Relaxed surfaces of YLaAl2O6 (Pmn21)

Miller indices refer to the conventional cell with roughly a = 7.5 Å, b = 5.3 Å, c = 5.3 Å. A slab's termination, or an adsorbate's site, needn't be the most stable one. Unless it was free, the lattice is the bulk crystal's, which may come from another functional.

A (010) slab (8 Al, 4 La, 24 O and 4 Y atoms), relaxed in r2SCAN:
40
Lattice="5.2995 0 0 0 7.4934 0 0 0 25.9341" pbc="T T F"
O 4.29 1.677 8.021
O 4.29 5.816 8.021
La 5.22 3.747 8.558
O 2.227 0 8.847
O 2.761 3.747 8.851
Al 2.79 1.783 9.035
Al 2.79 5.711 9.035
Y 5.289 0 9.121
O 1.158 2.102 10.017
O 1.158 5.391 10.017
O 3.757 1.725 10.557
O 3.757 5.769 10.557
Y 2.531 3.747 11.29
O 0.235 0 11.473
Al 5.285 1.88 11.62
Al 5.285 5.613 11.62
O 4.89 3.747 11.664
La 2.644 0 11.83
O 1.542 2.175 12.693
O 1.542 5.318 12.693
O 4.192 1.571 13.241
O 4.192 5.922 13.241
La 5.294 3.747 14.104
O 2.24 0 14.27
Al 2.635 1.866 14.315
Al 2.635 5.627 14.315
O 2.885 3.747 14.461
Y 5.181 0 14.644
O 1.108 2.022 15.377
O 1.108 5.472 15.377
O 3.808 1.645 15.917
O 3.808 5.849 15.917
Y 2.639 3.747 16.813
Al 0.141 1.964 16.899
Al 0.141 5.529 16.899
O 0.111 0 17.083
O 4.877 3.747 17.087
La 2.57 0 17.377
O 1.64 2.07 17.913
O 1.64 5.424 17.913

A (010) slab (8 Al, 4 La, 24 O and 4 Y atoms), relaxed in r2SCAN:
40
Lattice="5.2995 0 0 0 7.4934 0 0 0 26.1085" pbc="T T F"
O 3.705 1.898 8.084
O 3.705 5.595 8.084
O 0.281 0 8.85
Y 2.858 3.747 8.926
La 2.7 0 8.95
Al 5.168 1.803 9.18
O 5.074 3.747 9.213
Al 5.168 5.691 9.18
O 1.528 2.087 10.048
O 1.528 5.407 10.048
O 4.197 1.535 10.693
O 4.197 5.958 10.693
Al 2.622 1.819 11.649
La 0.042 3.747 11.621
Al 2.622 5.674 11.649
O 2.231 0 11.683
O 2.876 3.747 11.684
Y 5.275 0 12.038
O 1.182 2.053 12.879
O 1.182 5.441 12.879
O 3.831 1.694 13.23
O 3.831 5.799 13.23
Y 2.625 3.747 14.071
O 0.226 0 14.424
O 4.881 3.747 14.426
La 2.691 0 14.488
Al 5.272 1.927 14.459
Al 5.272 5.566 14.459
O 1.547 2.211 15.416
O 1.547 5.282 15.416
O 4.178 1.66 16.061
O 4.178 5.833 16.061
O 2.424 0 16.895
Al 2.519 1.944 16.929
Al 2.519 5.549 16.929
Y 0.209 0 17.182
La 0.051 3.747 17.158
O 2.931 3.747 17.258
O 1.056 1.849 18.024
O 1.056 5.645 18.024

A (211) slab (16 Al, 8 La, 48 O and 8 Y atoms), relaxed in r2SCAN with the first 32 atoms held:
80
Lattice="7.5189 0 0 0.0485 10.6152 0 0 0 26.0041" pbc="T T F"
O 0.932 3.242 11.451
Y 1.029 0.788 11.573
La 4.747 0.689 11.672
Al 2.822 3.317 11.7
Al 6.554 3.295 11.717
O 0.954 8.212 11.684
Al 2.819 8.605 11.72
Al 6.605 8.621 11.697
Y 0.747 5.88 11.787
La 4.647 5.909 11.759
O 4.716 8.871 11.773
O 4.689 3.329 12.11
O 6.822 1.76 12.825
O 2.539 4.859 12.805
O 2.508 10.127 12.844
O 6.443 7.119 12.876
O 6.83 4.535 13.128
O 2.659 2.133 13.199
O 6.721 9.749 13.222
O 3.087 7.492 13.251
O 4.668 0.579 14.104
Y 4.812 8.741 14.226
O 4.689 5.549 14.337
La 1.011 8.641 14.325
Al 2.77 0.632 14.37
Al 6.557 0.654 14.354
La 0.863 3.246 14.412
Y 4.482 3.218 14.441
Al 6.554 5.942 14.373
Al 2.822 5.959 14.351
O 0.932 6.208 14.427
O 0.905 0.666 14.763
O 6.603 4.304 8.027
O 3.005 2.348 8.057
O 2.897 7.664 8.082
O 6.561 9.533 8.101
O 4.693 5.851 8.847
La 0.966 3.326 8.932
Y 4.718 3.453 8.897
O 4.639 0.367 9.033
O 0.906 0.818 9.021
La 0.925 8.569 9.002
Y 4.643 8.628 9.047
Al 6.527 0.415 9.12
Al 2.864 0.87 9.107
Al 6.528 5.768 9.121
O 0.954 5.981 9.184
Al 2.889 6.176 9.151
O 6.285 2.141 10.037
O 2.993 4.457 10.084
O 6.376 7.44 10.069
O 2.709 9.815 10.131
O 2.912 1.813 10.64
O 6.495 4.788 10.632
O 3.027 7.155 10.626
O 6.849 10.152 10.685
O 6.294 2.193 15.364
O 2.709 4.428 15.393
O 6.272 7.466 15.388
O 3.057 9.702 15.353
O 3.031 1.863 15.87
O 6.776 4.778 16.043
O 2.906 7.109 16.013
O 6.479 10.077 15.994
Al 6.547 3.083 16.933
Al 2.752 3.514 16.943
Al 6.515 8.402 16.915
O 0.933 8.567 16.868
Al 2.854 8.811 16.907
O 0.96 2.978 16.968
Y 0.973 6.086 16.96
Y 0.821 0.631 17.051
O 4.678 3.437 17.122
La 4.631 0.618 17.213
La 4.716 5.951 17.17
O 4.681 8.639 17.313
O 2.628 10.313 17.935
O 6.566 1.604 17.998
O 2.59 4.994 17.961
O 6.704 6.929 17.957

A (210) slab (16 Al, 8 La, 48 O and 8 Y atoms), relaxed in r2SCAN:
80
Lattice="5.2995 0 0 0 13.0364 0 0 0 27.6453" pbc="T T F"
O 0.238 9.763 7.457
O 4.591 3.278 7.792
La 5.225 11.759 8.275
Y 0.025 5.142 8.629
O 2.172 5.231 8.583
Al 0.051 8.559 8.648
O 2.907 11.628 8.602
Al 0.022 2.046 8.748
O 1.416 1.003 8.757
O 4.272 7.187 8.927
O 1.574 7.971 9.345
O 4.098 1.021 9.517
Al 2.677 6.502 9.815
La 2.757 3.193 9.896
Al 2.568 12.98 9.867
O 4.834 9.669 10.024
Y 2.599 9.942 10.02
O 0.399 3.227 10.057
O 1.11 11.844 10.451
O 3.948 5.173 10.605
O 1.254 5.628 10.953
O 3.81 11.932 11.047
O 2.195 1.059 11.452
O 2.964 7.512 11.52
La 0.024 7.58 11.534
Y 5.223 0.811 11.65
Al 0.04 4.279 11.571
Al 5.259 10.808 11.558
O 1.471 9.711 11.973
O 4.153 2.876 12.117
O 1.525 3.54 12.463
O 4.137 9.758 12.642
Y 2.601 5.534 12.889
Al 2.636 2.127 12.998
Al 2.666 8.657 13.039
O 0.273 11.979 13.003
O 4.879 5.345 13.081
La 2.646 11.853 13.132
O 1.29 7.464 13.594
O 3.882 0.826 13.697
O 1.232 1.213 13.949
O 3.94 7.611 14.052
La 5.296 3.222 14.514
O 2.923 3.096 14.642
Al 0.016 6.418 14.606
O 2.229 9.73 14.564
Al 5.286 12.949 14.647
Y 5.251 9.541 14.756
O 1.487 5.317 15.004
O 4.175 11.535 15.182
O 1.503 12.199 15.528
O 4.12 5.364 15.672
Y 2.573 1.228 15.995
Al 2.609 4.267 16.087
La 2.674 7.495 16.111
O 0.314 7.564 16.125
Al 2.69 10.796 16.074
O 4.844 0.98 16.193
O 1.16 3.143 16.599
O 3.904 9.447 16.693
O 1.298 9.902 17.041
O 3.76 3.232 17.194
Y 5.249 5.133 17.625
O 2.185 5.406 17.621
O 3.049 11.848 17.589
La 0.107 11.882 17.749
Al 5.218 2.095 17.778
Al 0.028 8.574 17.83
O 1.448 1.018 18.128
O 4.224 7.104 18.3
O 1.622 7.889 18.719
O 4.065 1.036 18.888
Al 2.672 13.029 18.897
O 0.257 3.447 19.043
Al 2.7 6.516 18.997
Y 2.675 9.933 19.017
O 4.821 9.844 19.062
La 2.575 3.316 19.37
O 1.941 11.797 19.854
O 2.888 5.312 20.188

A (001) slab (8 Al, 4 La, 24 O and 4 Y atoms), relaxed in r2SCAN with the first 16 atoms held:
40
Lattice="5.3338 0 0 0 7.4934 0 0 0 25.9548" pbc="T T F"
O 3.961 0 11.184
Y 1.118 3.747 11.547
La 1.421 0 11.618
Al 3.981 1.871 11.604
Al 3.981 5.622 11.604
O 4.095 3.747 11.883
O 0.1 1.646 12.835
O 0.1 5.848 12.835
O 2.854 1.573 13.12
O 2.854 5.921 13.12
O 1.372 3.747 13.834
Y 4.216 0 14.197
Al 1.353 1.875 14.254
La 3.913 3.747 14.267
Al 1.353 5.618 14.254
O 1.239 0 14.532
O 3.064 1.696 8.069
O 3.064 5.797 8.069
O 1.258 3.747 8.575
La 3.987 3.747 8.729
Y 4.138 0 8.946
O 1.107 0 8.982
Al 1.534 1.912 9.038
Al 1.534 5.581 9.038
O 5.24 2.055 10.087
O 5.24 5.438 10.087
O 2.455 2.153 10.575
O 2.455 5.341 10.575
O 5.179 2.055 15.361
O 5.179 5.439 15.361
O 2.524 2.074 15.802
O 2.524 5.419 15.802
O 3.94 0 16.813
Al 4.182 1.961 16.857
Al 4.182 5.532 16.857
La 1.326 0 16.999
Y 1.404 3.747 17.075
O 3.713 3.747 17.299
O 0.368 1.937 17.876
O 0.368 5.557 17.876

A (111) slab (16 Al, 8 La, 48 O and 8 Y atoms), relaxed in r2SCAN with the first 30 atoms held:
80
Lattice="7.5189 0 0 -3.7352 8.3836 0 0 0 28.9554" pbc="T T F"
O -2.851 6.532 12.047
Al -0.962 6.272 12.054
Al 2.77 6.263 12.08
O 6.394 2.278 12.172
O 0.905 5.879 12.17
O 2.46 8.063 12.665
Y 0.699 3.7 13.007
La 4.599 3.718 12.97
O -0.847 7.824 13.143
O 0.884 1.091 13.522
O -1.125 5.219 13.648
Al 2.773 1.241 13.736
Al 6.505 1.225 13.758
O 3.038 5.692 13.885
O 4.641 1.382 14.12
O 2.491 3.053 14.296
Y -2.755 7.185 14.415
La 0.963 7.122 14.54
O -0.737 2.849 14.704
O 6.773 0.12 15.295
Al -1.014 4.577 15.44
Al 2.773 4.586 15.414
O 0.884 4.847 15.407
O 2.61 0.592 15.532
O 4.641 4.193 15.53
O -1.324 6.378 16.025
La 0.815 2.033 16.33
Y 4.434 2.014 16.367
O 2.888 6.138 16.503
O 0.884 7.788 16.883
O 5.827 0.257 7.454
La 4.839 2.172 7.88
O -0.247 6.677 7.975
O -1.217 3.752 8.686
O 2.968 4.03 8.78
O -2.844 7.527 8.833
Al 2.993 8.085 8.794
Al -1.098 7.85 8.854
O 2.957 1.187 9.169
La 0.788 5.256 9.297
Y 4.548 5.26 9.703
O 6.543 1.146 9.828
O 2.476 6.923 10.091
O 4.643 2.741 10.348
Al 2.795 2.933 10.304
Al -1.006 2.951 10.387
O 0.924 2.984 10.608
O -0.706 7.378 10.563
O -1.207 4.718 11.044
La 0.945 0.491 11.234
Y 4.678 0.519 11.168
O 3.049 4.557 11.349
O 2.934 1.798 11.929
O 2.603 3.495 16.947
Al -1.02 7.912 17.116
Al 2.779 7.962 17.11
O -0.79 4.018 17.257
O -2.888 8.068 17.483
O 6.217 1.343 17.67
Y 0.955 5.422 17.669
La 4.687 5.43 17.917
O 2.947 1.137 18.06
O -0.691 6.703 18.538
O 4.595 3.164 18.679
O 0.799 2.597 18.793
Al -1.037 2.921 18.849
Al 2.644 2.911 18.82
O 2.428 4.723 19.174
O 2.816 7.356 19.199
Y 0.654 0.553 19.728
La 4.438 0.412 19.768
O -1.234 4.58 20.006
Al -0.799 6.261 20.304
O 6.231 1.833 20.391
Al 2.468 6 20.398
O 3.03 2.242 20.511
O -1.655 7.711 20.72
O 0.852 6.497 20.845
Y 4.595 3.597 21.072
O 3.732 5.461 21.423
